Relaxed structures from a DFT study of interstitial F at the 30° Shockley partial in Ge (Fd-3m)

They can include metastable forms and reference structures, such as a clean host or a free molecule. Learned potentials proposed many of the starting structures, and made any amorphous part.

The defect in the perfect supercell (FGe576, charge +1), relaxed in r2SCAN:
577
Lattice="20.8635 -19.6703 0 20.8635 19.6703 0 0 0 16.0607" pbc="T T T"
Ge 20.867 -17.21 0.002
Ge 23.185 -16.394 0.002
Ge 16.233 -13.915 0.003
Ge 23.184 -13.935 0.002
Ge 18.553 -13.105 0.002
Ge 25.502 -13.119 0.002
Ge 25.501 -10.659 0.001
Ge 11.592 -10.648 0.001
Ge 18.55 -10.649 0.001
Ge 13.911 -9.832 0.001
Ge 20.869 -9.834 0.001
Ge 27.821 -9.842 0.003
Ge 13.911 -7.375 0.001
Ge 20.868 -7.378 0
Ge 27.821 -7.377 -0.001
Ge 9.272 -6.558 0.001
Ge 16.23 -6.559 0.001
Ge 23.186 -6.557 0.001
Ge 30.145 -6.557 0.016
Ge 9.272 -4.102 0.001
Ge 16.23 -4.103 0.001
Ge 23.183 -4.1 0.001
Ge 37.068 -4.094 -0.001
Ge 4.633 -3.283 0
Ge 11.591 -3.285 0.001
Ge 18.549 -3.285 0.001
Ge 25.5 -3.277 0.002
Ge 4.634 -0.826 0.001
Ge 11.591 -0.829 0.001
Ge 18.55 -0.829 0.001
Ge 25.501 -0.818 0.001
Ge 39.412 -0.817 0.003
Ge 32.435 -0.702 0.04
Ge 0.004 -0.001 0.002
Ge 6.953 -0.011 0.001
Ge 13.911 -0.014 0.001
Ge 20.866 -0.005 0.001
Ge 27.816 0.008 0.004
Ge 34.782 0.047 0.013
Ge 6.951 2.445 0.001
Ge 13.912 2.443 0.002
Ge 20.867 2.453 0.001
Ge 27.818 2.466 0.002
Ge 34.778 2.498 0.007
Ge 9.27 3.256 0.002
Ge 16.233 3.255 0.002
Ge 23.183 3.276 0.001
Ge 30.132 3.296 0.005
Ge 37.101 3.301 0.004
Ge 9.266 5.71 0.004
Ge 16.236 5.709 0.005
Ge 23.184 5.734 0.001
Ge 30.135 5.751 0.002
Ge 11.587 6.514 0.005
Ge 18.549 6.543 0.003
Ge 25.5 6.557 0.001
Ge 32.455 6.567 0.002
Ge 11.586 8.966 0.013
Ge 18.55 9.001 0.004
Ge 25.5 9.015 0.001
Ge 20.865 9.829 0.001
Ge 27.817 9.837 0.001
Ge 20.863 12.287 0.001
Ge 27.816 12.294 0.001
Ge 23.18 13.11 0
Ge 23.179 15.568 0
Ge 32.404 -3.144 0.077
Ge 13.939 9.68 0.051
Ge 13.959 12.109 0.09
Ge 19.709 -16.388 2.009
Ge 19.708 -13.93 2.009
Ge 26.658 -13.942 2.009
Ge 15.072 -13.102 2.011
Ge 22.026 -13.114 2.009
Ge 22.025 -10.656 2.008
Ge 28.975 -10.669 2.01
Ge 15.071 -10.647 2.01
Ge 10.431 -9.832 2.009
Ge 17.39 -9.832 2.009
Ge 24.343 -9.838 2.009
Ge 10.431 -7.375 2.009
Ge 17.39 -7.376 2.009
Ge 24.344 -7.38 2.007
Ge 31.293 -7.398 2.016
Ge 12.75 -6.559 2.009
Ge 19.709 -6.56 2.008
Ge 26.662 -6.559 2.009
Ge 33.603 -6.575 1.993
Ge 5.793 -4.101 2.008
Ge 12.751 -4.102 2.009
Ge 19.709 -4.104 2.008
Ge 26.661 -4.099 2.007
Ge 33.629 -4.1 1.992
Ge 8.112 -3.284 2.008
Ge 15.07 -3.286 2.009
Ge 22.025 -3.281 2.009
Ge 28.979 -3.276 2.009
Ge 35.936 -3.263 2.012
Ge 1.161 -0.822 2.009
Ge 8.112 -0.828 2.009
Ge 15.071 -0.83 2.009
Ge 22.025 -0.823 2.009
Ge 28.977 -0.813 2.01
Ge 35.936 -0.803 2.011
Ge 3.479 -0.004 2.009
Ge 10.431 -0.013 2.009
Ge 17.39 -0.014 2.009
Ge 24.342 -0.001 2.009
Ge 38.255 0.009 2.009
Ge 31.275 0.06 2.048
Ge 10.431 2.443 2.01
Ge 17.392 2.442 2.011
Ge 3.478 2.454 2.009
Ge 24.343 2.458 2.009
Ge 31.288 2.506 2.026
Ge 38.254 2.468 2.009
Ge 5.796 3.271 2.009
Ge 12.751 3.255 2.011
Ge 19.707 3.269 2.01
Ge 26.658 3.282 2.01
Ge 33.614 3.302 2.017
Ge 12.753 5.71 2.015
Ge 19.709 5.727 2.011
Ge 26.66 5.74 2.009
Ge 33.615 5.756 2.012
Ge 8.113 6.543 2.009
Ge 15.083 6.492 2.03
Ge 22.024 6.552 2.009
Ge 28.975 6.564 2.011
Ge 22.024 9.01 2.009
Ge 28.976 9.021 2.009
Ge 10.431 9.812 2.012
Ge 17.391 9.825 2.009
Ge 24.34 9.833 2.008
Ge 17.379 12.291 2.002
Ge 24.339 12.291 2.008
Ge 19.7 13.11 2.005
Ge 26.656 13.112 2.008
Ge 19.699 15.57 2.005
Ge 22.019 16.39 2.006
Ge 15.101 8.934 2.058
Ge 20.866 -17.212 4.016
Ge 23.184 -16.394 4.016
Ge 16.23 -13.928 4.016
Ge 23.183 -13.937 4.016
Ge 18.548 -13.112 4.016
Ge 25.501 -13.119 4.016
Ge 18.548 -10.654 4.016
Ge 25.501 -10.661 4.016
Ge 11.591 -10.646 4.018
Ge 13.91 -9.831 4.017
Ge 20.867 -9.838 4.016
Ge 27.819 -9.843 4.016
Ge 13.911 -7.375 4.016
Ge 20.867 -7.38 4.015
Ge 27.818 -7.385 4.015
Ge 9.271 -6.557 4.016
Ge 16.23 -6.559 4.016
Ge 23.185 -6.56 4.015
Ge 30.134 -6.562 4.018
Ge 9.271 -4.101 4.016
Ge 16.23 -4.103 4.016
Ge 23.185 -4.102 4.015
Ge 30.139 -4.103 4.013
Ge 37.093 -4.099 4.016
Ge 4.634 -3.281 4.015
Ge 11.591 -3.285 4.016
Ge 18.549 -3.287 4.016
Ge 25.503 -3.279 4.016
Ge 32.456 -3.284 4.005
Ge 4.636 -0.824 4.016
Ge 11.592 -0.829 4.017
Ge 18.551 -0.832 4.016
Ge 25.5 -0.821 4.017
Ge 32.459 -0.818 4.017
Ge 39.411 -0.818 4.016
Ge 0.002 0 4.016
Ge 6.955 -0.006 4.016
Ge 13.911 -0.014 4.017
Ge 20.866 -0.006 4.017
Ge 27.816 0.002 4.019
Ge 34.773 0.01 4.018
Ge 13.913 2.442 4.019
Ge 6.955 2.451 4.016
Ge 20.867 2.452 4.017
Ge 27.818 2.463 4.018
Ge 34.774 2.469 4.017
Ge 16.236 3.247 4.025
Ge 9.274 3.267 4.016
Ge 23.183 3.276 4.017
Ge 30.128 3.303 4.031
Ge 37.093 3.284 4.016
Ge 9.274 5.725 4.017
Ge 16.242 5.698 4.034
Ge 23.184 5.734 4.016
Ge 30.133 5.756 4.024
Ge 11.593 6.54 4.018
Ge 18.549 6.547 4.018
Ge 25.5 6.557 4.017
Ge 32.453 6.568 4.019
Ge 11.594 8.998 4.019
Ge 18.551 9.008 4.018
Ge 25.5 9.015 4.016
Ge 13.911 9.82 4.018
Ge 20.866 9.831 4.017
Ge 27.816 9.839 4.016
Ge 13.912 12.286 4.008
Ge 20.86 12.29 4.014
Ge 27.815 12.296 4.016
Ge 16.226 13.112 4.013
Ge 23.178 13.112 4.014
Ge 23.178 15.57 4.014
Ge 18.546 16.394 4.014
Ge 19.707 -16.391 6.023
Ge 19.707 -13.933 6.023
Ge 26.66 -13.94 6.023
Ge 15.07 -13.109 6.024
Ge 22.025 -13.116 6.023
Ge 15.07 -10.652 6.023
Ge 22.025 -10.658 6.023
Ge 28.978 -10.665 6.023
Ge 10.43 -9.829 6.024
Ge 17.389 -9.836 6.023
Ge 24.343 -9.839 6.023
Ge 10.431 -7.373 6.024
Ge 17.389 -7.379 6.023
Ge 24.342 -7.381 6.023
Ge 31.297 -7.387 6.021
Ge 12.75 -6.558 6.024
Ge 19.709 -6.562 6.023
Ge 26.659 -6.561 6.022
Ge 33.613 -6.564 6.018
Ge 5.792 -4.1 6.023
Ge 12.751 -4.102 6.024
Ge 19.709 -4.105 6.023
Ge 26.662 -4.102 6.022
Ge 33.617 -4.102 6.016
Ge 8.112 -3.282 6.023
Ge 15.07 -3.287 6.024
Ge 22.026 -3.283 6.023
Ge 28.979 -3.279 6.021
Ge 35.931 -3.274 6.02
Ge 1.16 -0.821 6.023
Ge 8.114 -0.825 6.023
Ge 15.072 -0.831 6.024
Ge 22.025 -0.825 6.024
Ge 28.979 -0.82 6.023
Ge 35.934 -0.815 6.022
Ge 3.478 -0.003 6.023
Ge 10.433 -0.009 6.024
Ge 17.393 -0.021 6.025
Ge 24.341 -0.001 6.024
Ge 31.296 0.001 6.024
Ge 38.252 0.004 6.023
Ge 10.433 2.449 6.024
Ge 17.397 2.432 6.027
Ge 3.478 2.455 6.023
Ge 24.342 2.457 6.024
Ge 31.298 2.463 6.024
Ge 38.252 2.462 6.023
Ge 5.797 3.272 6.023
Ge 12.752 3.264 6.024
Ge 19.708 3.271 6.025
Ge 26.657 3.28 6.024
Ge 33.614 3.287 6.024
Ge 12.754 5.721 6.024
Ge 19.71 5.731 6.025
Ge 26.659 5.739 6.024
Ge 33.614 5.745 6.024
Ge 8.115 6.547 6.023
Ge 15.071 6.542 6.024
Ge 22.026 6.553 6.024
Ge 28.971 6.572 6.026
Ge 15.072 9.004 6.025
Ge 22.026 9.012 6.024
Ge 28.974 9.026 6.025
Ge 10.432 9.824 6.023
Ge 17.388 9.829 6.024
Ge 24.341 9.835 6.024
Ge 17.387 12.289 6.021
Ge 24.337 12.293 6.023
Ge 19.703 13.112 6.022
Ge 26.655 13.114 6.023
Ge 19.705 15.571 6.021
Ge 22.023 16.391 6.022
Ge 20.866 -17.211 8.03
Ge 23.184 -16.394 8.03
Ge 16.229 -13.928 8.03
Ge 23.183 -13.937 8.031
Ge 18.548 -13.112 8.03
Ge 25.501 -13.119 8.03
Ge 18.548 -10.655 8.031
Ge 25.5 -10.661 8.03
Ge 11.591 -10.647 8.03
Ge 13.91 -9.832 8.03
Ge 20.867 -9.838 8.031
Ge 27.818 -9.843 8.03
Ge 13.911 -7.376 8.031
Ge 20.867 -7.38 8.031
Ge 27.817 -7.385 8.029
Ge 9.271 -6.557 8.031
Ge 16.23 -6.56 8.031
Ge 23.184 -6.56 8.03
Ge 30.133 -6.563 8.024
Ge 9.271 -4.101 8.031
Ge 16.23 -4.104 8.031
Ge 23.185 -4.102 8.031
Ge 30.138 -4.104 8.029
Ge 37.095 -4.098 8.023
Ge 4.634 -3.281 8.031
Ge 11.591 -3.284 8.031
Ge 18.55 -3.289 8.032
Ge 25.502 -3.28 8.029
Ge 32.454 -3.281 8.025
Ge 4.637 -0.823 8.03
Ge 11.592 -0.828 8.03
Ge 18.551 -0.833 8.033
Ge 25.502 -0.822 8.031
Ge 32.458 -0.817 8.031
Ge 39.411 -0.817 8.029
Ge 0.003 0.001 8.03
Ge 6.955 -0.006 8.03
Ge 13.911 -0.013 8.03
Ge 20.866 -0.006 8.031
Ge 27.818 0.001 8.03
Ge 34.773 0.009 8.027
Ge 13.913 2.443 8.03
Ge 6.955 2.452 8.03
Ge 20.867 2.452 8.031
Ge 27.819 2.461 8.031
Ge 34.774 2.468 8.03
Ge 9.274 3.268 8.031
Ge 16.234 3.254 8.026
Ge 23.183 3.276 8.032
Ge 30.132 3.294 8.023
Ge 37.093 3.284 8.03
Ge 9.274 5.726 8.03
Ge 16.238 5.708 8.021
Ge 23.184 5.734 8.032
Ge 30.135 5.75 8.027
Ge 11.593 6.541 8.03
Ge 18.548 6.549 8.031
Ge 25.5 6.558 8.031
Ge 32.453 6.567 8.029
Ge 11.594 8.999 8.027
Ge 18.549 9.01 8.031
Ge 25.5 9.016 8.031
Ge 13.911 9.82 8.031
Ge 20.865 9.832 8.031
Ge 27.816 9.841 8.033
Ge 13.914 12.284 8.026
Ge 20.86 12.291 8.031
Ge 27.815 12.297 8.031
Ge 16.227 13.113 8.029
Ge 23.179 13.112 8.031
Ge 23.179 15.57 8.031
Ge 18.548 16.394 8.029
Ge 19.709 -16.388 10.038
Ge 19.707 -13.931 10.038
Ge 26.659 -13.941 10.037
Ge 15.071 -13.104 10.037
Ge 22.026 -13.115 10.038
Ge 22.025 -10.657 10.038
Ge 28.975 -10.668 10.037
Ge 15.071 -10.648 10.037
Ge 10.432 -9.832 10.038
Ge 17.39 -9.833 10.038
Ge 24.343 -9.839 10.038
Ge 10.431 -7.375 10.038
Ge 17.39 -7.377 10.038
Ge 24.342 -7.381 10.038
Ge 31.291 -7.398 10.026
Ge 12.75 -6.559 10.038
Ge 19.709 -6.561 10.039
Ge 26.66 -6.561 10.036
Ge 33.6 -6.57 10.031
Ge 5.793 -4.1 10.039
Ge 12.751 -4.102 10.038
Ge 19.709 -4.105 10.039
Ge 26.659 -4.101 10.038
Ge 33.633 -4.103 10.028
Ge 8.112 -3.283 10.039
Ge 15.07 -3.286 10.038
Ge 22.025 -3.282 10.037
Ge 28.977 -3.279 10.034
Ge 35.939 -3.262 10.027
Ge 1.162 -0.821 10.037
Ge 8.113 -0.827 10.038
Ge 15.071 -0.83 10.038
Ge 22.026 -0.824 10.039
Ge 28.978 -0.816 10.039
Ge 35.937 -0.803 10.034
Ge 3.479 -0.003 10.038
Ge 10.432 -0.011 10.038
Ge 17.39 -0.013 10.038
Ge 24.342 -0.001 10.038
Ge 31.283 0.039 10.015
Ge 38.256 0.009 10.037
Ge 10.432 2.445 10.037
Ge 17.392 2.443 10.037
Ge 3.479 2.455 10.037
Ge 24.343 2.457 10.039
Ge 31.292 2.491 10.03
Ge 38.254 2.467 10.037
Ge 5.797 3.271 10.038
Ge 12.751 3.258 10.037
Ge 19.707 3.27 10.038
Ge 26.659 3.281 10.037
Ge 33.614 3.299 10.032
Ge 12.753 5.713 10.034
Ge 19.708 5.728 10.037
Ge 26.66 5.739 10.038
Ge 33.615 5.753 10.036
Ge 8.114 6.543 10.038
Ge 15.079 6.508 10.026
Ge 22.024 6.553 10.039
Ge 28.976 6.564 10.037
Ge 15.091 8.956 10.007
Ge 22.024 9.011 10.038
Ge 28.977 9.021 10.038
Ge 10.431 9.813 10.034
Ge 17.389 9.829 10.04
Ge 24.34 9.834 10.039
Ge 17.381 12.294 10.041
Ge 24.339 12.291 10.038
Ge 19.702 13.112 10.04
Ge 26.656 13.113 10.039
Ge 19.702 15.572 10.038
Ge 22.021 16.391 10.039
Ge 20.867 -17.209 12.045
Ge 23.185 -16.394 12.045
Ge 16.232 -13.918 12.044
Ge 23.184 -13.935 12.045
Ge 18.552 -13.106 12.045
Ge 25.502 -13.12 12.045
Ge 25.5 -10.66 12.046
Ge 11.592 -10.648 12.046
Ge 18.55 -10.65 12.046
Ge 13.911 -9.832 12.046
Ge 20.869 -9.835 12.046
Ge 27.82 -9.845 12.044
Ge 13.911 -7.376 12.046
Ge 20.868 -7.378 12.046
Ge 27.817 -7.383 12.046
Ge 9.272 -6.558 12.046
Ge 16.23 -6.559 12.046
Ge 23.186 -6.558 12.046
Ge 30.138 -6.565 12.027
Ge 9.272 -4.102 12.046
Ge 16.23 -4.103 12.046
Ge 23.183 -4.1 12.046
Ge 37.078 -4.086 12.039
Ge 4.634 -3.282 12.046
Ge 11.591 -3.285 12.046
Ge 18.549 -3.285 12.046
Ge 25.5 -3.277 12.044
Ge 32.411 -3.205 11.967
Ge 4.635 -0.825 12.046
Ge 11.592 -0.829 12.046
Ge 18.55 -0.829 12.046
Ge 25.501 -0.819 12.046
Ge 39.413 -0.813 12.044
Ge 32.446 -0.745 12.026
Ge 0.006 0.001 12.044
Ge 6.953 -0.009 12.046
Ge 13.911 -0.013 12.046
Ge 20.866 -0.005 12.046
Ge 27.816 0.007 12.044
Ge 34.782 0.04 12.035
Ge 6.952 2.447 12.046
Ge 13.912 2.443 12.045
Ge 20.867 2.453 12.046
Ge 27.818 2.466 12.045
Ge 34.776 2.493 12.04
Ge 9.271 3.259 12.045
Ge 16.233 3.254 12.045
Ge 23.183 3.276 12.046
Ge 30.132 3.296 12.043
Ge 37.099 3.297 12.043
Ge 9.268 5.715 12.044
Ge 16.237 5.708 12.042
Ge 23.184 5.734 12.046
Ge 30.135 5.751 12.045
Ge 11.59 6.52 12.044
Ge 18.549 6.543 12.045
Ge 25.5 6.557 12.046
Ge 32.455 6.566 12.045
Ge 11.587 8.975 12.036
Ge 18.55 9.002 12.044
Ge 25.5 9.015 12.046
Ge 13.93 9.728 12.015
Ge 20.865 9.829 12.046
Ge 27.817 9.837 12.046
Ge 13.951 12.177 11.964
Ge 20.863 12.287 12.045
Ge 27.816 12.294 12.046
Ge 23.18 13.11 12.046
Ge 23.179 15.568 12.046
Ge 18.542 16.393 12.048
Ge 30.122 -4.099 12.054
Ge 16.228 13.112 12.063
Ge 36.031 -3.112 14.047
Ge 19.729 -16.364 14.054
Ge 26.648 -13.954 14.054
Ge 19.718 -13.912 14.054
Ge 15.072 -13.104 14.054
Ge 22.035 -13.104 14.054
Ge 28.948 -10.703 14.055
Ge 15.071 -10.648 14.054
Ge 22.03 -10.649 14.054
Ge 10.432 -9.832 14.054
Ge 17.39 -9.833 14.054
Ge 24.348 -9.834 14.054
Ge 31.209 -7.466 14.052
Ge 10.432 -7.375 14.054
Ge 17.39 -7.376 14.054
Ge 24.345 -7.377 14.054
Ge 33.624 -7.2 14.063
Ge 12.751 -6.559 14.054
Ge 19.708 -6.559 14.054
Ge 26.663 -6.555 14.053
Ge 5.793 -4.102 14.054
Ge 12.751 -4.102 14.054
Ge 19.708 -4.102 14.054
Ge 26.654 -4.097 14.053
Ge 33.624 -3.46 14.058
Ge 8.112 -3.284 14.054
Ge 15.07 -3.286 14.054
Ge 22.025 -3.281 14.054
Ge 28.966 -3.263 14.053
Ge 1.158 -0.824 14.054
Ge 8.112 -0.828 14.054
Ge 15.071 -0.829 14.054
Ge 22.025 -0.823 14.054
Ge 28.975 -0.804 14.054
Ge 35.989 -0.679 14.054
Ge 3.475 -0.007 14.054
Ge 10.432 -0.013 14.054
Ge 17.39 -0.014 14.054
Ge 24.342 0 14.054
Ge 31.285 0.036 14.055
Ge 38.307 0.071 14.055
Ge 3.473 2.45 14.054
Ge 10.431 2.444 14.054
Ge 17.392 2.442 14.054
Ge 24.342 2.458 14.054
Ge 31.293 2.49 14.053
Ge 38.277 2.513 14.054
Ge 5.791 3.261 14.054
Ge 12.751 3.256 14.054
Ge 19.707 3.269 14.054
Ge 26.659 3.282 14.054
Ge 33.615 3.298 14.054
Ge 12.752 5.712 14.054
Ge 19.708 5.728 14.054
Ge 26.66 5.74 14.054
Ge 33.615 5.753 14.054
Ge 8.103 6.517 14.054
Ge 15.077 6.512 14.052
Ge 22.024 6.552 14.054
Ge 28.975 6.565 14.054
Ge 15.084 8.964 14.054
Ge 22.024 9.01 14.054
Ge 28.976 9.021 14.054
Ge 10.406 9.747 14.055
Ge 17.391 9.813 14.054
Ge 24.341 9.833 14.054
Ge 17.394 12.273 14.054
Ge 24.339 12.29 14.053
Ge 19.707 13.109 14.053
Ge 26.657 13.111 14.054
Ge 19.701 15.567 14.053
Ge 22.02 16.389 14.053
F 33.885 -5.33 14.297
Ge 30.131 -4.088 16.049
Ge 16.216 13.1 16.042
Ge 18.535 16.387 16.056
